Relaxed structures: Y7Ni2Te2

In Y7Ni2Te2, a fraction x of the Te atoms was replaced by Se. Every composition used one cell of 11 atoms with 2 of these sites, and the atoms and the lattice relaxed.

Y7Ni2Te2 (Imm2), relaxed in PBEsol:
{"group": "Imm2", "cell": {"a": 3.817, "b": 15.463, "c": 9.478}, "sites": [["Ni", "4d", 0, 0.2622, 0.0742], ["Te", "2a", 0, 0, 0.2379], ["Te", "2b", 0, 0.5, 0.3368], ["Y", "2b", 0, 0.5, 0.9999], ["Y", "4d", 0, 0.1456, 0.7313], ["Y", "4d", 0, 0.1852, 0.3811], ["Y", "4d", 0, 0.369, 0.5837]]}

Y7Ni2Te2 (Imm2), relaxed in HISS:
{"group": "Imm2", "cell": {"a": 3.874, "b": 15.593, "c": 9.731}, "sites": [["Ni", "4d", 0, 0.2395, 0.926], ["Te", "2a", 0, 0, 0.6617], ["Te", "2b", 0, 0.5, 0.7613], ["Y", "2a", 0, 0, 0.0047], ["Y", "4d", 0, 0.1307, 0.4148], ["Y", "4d", 0, 0.3127, 0.6156], ["Y", "4d", 0, 0.3567, 0.272]]}

Y7Ni2Te2 (Imm2), relaxed in HSE06:
{"group": "Imm2", "cell": {"a": 3.867, "b": 15.608, "c": 9.694}, "sites": [["Ni", "4d", 0, 0.2392, 0.0749], ["Te", "2a", 0, 0, 0.3376], ["Te", "2b", 0, 0.5, 0.239], ["Y", "2a", 0, 0, 0.9963], ["Y", "4d", 0, 0.1306, 0.5849], ["Y", "4d", 0, 0.313, 0.3835], ["Y", "4d", 0, 0.3562, 0.7279]]}

Y7Ni2TeSe (Imm2), relaxed in PBEsol:
{"group": "Imm2", "cell": {"a": 3.794, "b": 15.205, "c": 9.337}, "sites": [["Ni", "4d", 0, 0.2361, 0.9235], ["Se", "2a", 0, 0, 0.6663], ["Te", "2b", 0, 0.5, 0.7621], ["Y", "2a", 0, 0, 0.9964], ["Y", "4d", 0, 0.1284, 0.4222], ["Y", "4d", 0, 0.3134, 0.6203], ["Y", "4d", 0, 0.362, 0.2639]]}

Y7Ni2TeSe (Imm2), relaxed in HISS:
{"group": "Imm2", "cell": {"a": 3.849, "b": 15.353, "c": 9.592}, "sites": [["Ni", "4d", 0, 0.2371, 0.9227], ["Se", "2a", 0, 0, 0.6612], ["Te", "2b", 0, 0.5, 0.7636], ["Y", "2a", 0, 0, 0.0055], ["Y", "4d", 0, 0.1291, 0.4196], ["Y", "4d", 0, 0.3115, 0.6174], ["Y", "4d", 0, 0.3648, 0.2674]]}

Y7Ni2TeSe (Imm2), relaxed in HSE06:
{"group": "Imm2", "cell": {"a": 3.843, "b": 15.363, "c": 9.555}, "sites": [["Ni", "4d", 0, 0.237, 0.9221], ["Se", "2a", 0, 0, 0.6629], ["Te", "2b", 0, 0.5, 0.7628], ["Y", "2a", 0, 0, 0.0032], ["Y", "4d", 0, 0.1288, 0.4202], ["Y", "4d", 0, 0.3118, 0.6182], ["Y", "4d", 0, 0.3641, 0.2674]]}

Y7Ni2Se2 (Imm2), relaxed in PBEsol:
{"group": "Imm2", "cell": {"a": 3.759, "b": 14.985, "c": 9.21}, "sites": [["Ni", "4d", 0, 0.24, 0.9248], ["Se", "2a", 0, 0, 0.6677], ["Se", "2b", 0, 0.5, 0.7594], ["Y", "2a", 0, 0, 0.0079], ["Y", "4d", 0, 0.1225, 0.4159], ["Y", "4d", 0, 0.3148, 0.62], ["Y", "4d", 0, 0.3613, 0.264]]}

Y7Ni2Se2 (Imm2), relaxed in HISS:
{"group": "Imm2", "cell": {"a": 3.811, "b": 15.18, "c": 9.464}, "sites": [["Ni", "4d", 0, 0.2401, 0.9215], ["Se", "2a", 0, 0, 0.6577], ["Se", "2b", 0, 0.5, 0.7645], ["Y", "2a", 0, 0, 0.0217], ["Y", "4d", 0, 0.1242, 0.4127], ["Y", "4d", 0, 0.3109, 0.6177], ["Y", "4d", 0, 0.3657, 0.2685]]}

Y7Ni2Se2 (Imm2), relaxed in HSE06:
{"group": "Imm2", "cell": {"a": 3.807, "b": 15.177, "c": 9.427}, "sites": [["Ni", "4d", 0, 0.2402, 0.0783], ["Se", "2a", 0, 0, 0.3393], ["Se", "2b", 0, 0.5, 0.2372], ["Y", "2a", 0, 0, 0.982], ["Y", "4d", 0, 0.1237, 0.5866], ["Y", "4d", 0, 0.3117, 0.3817], ["Y", "4d", 0, 0.3646, 0.7317]]}
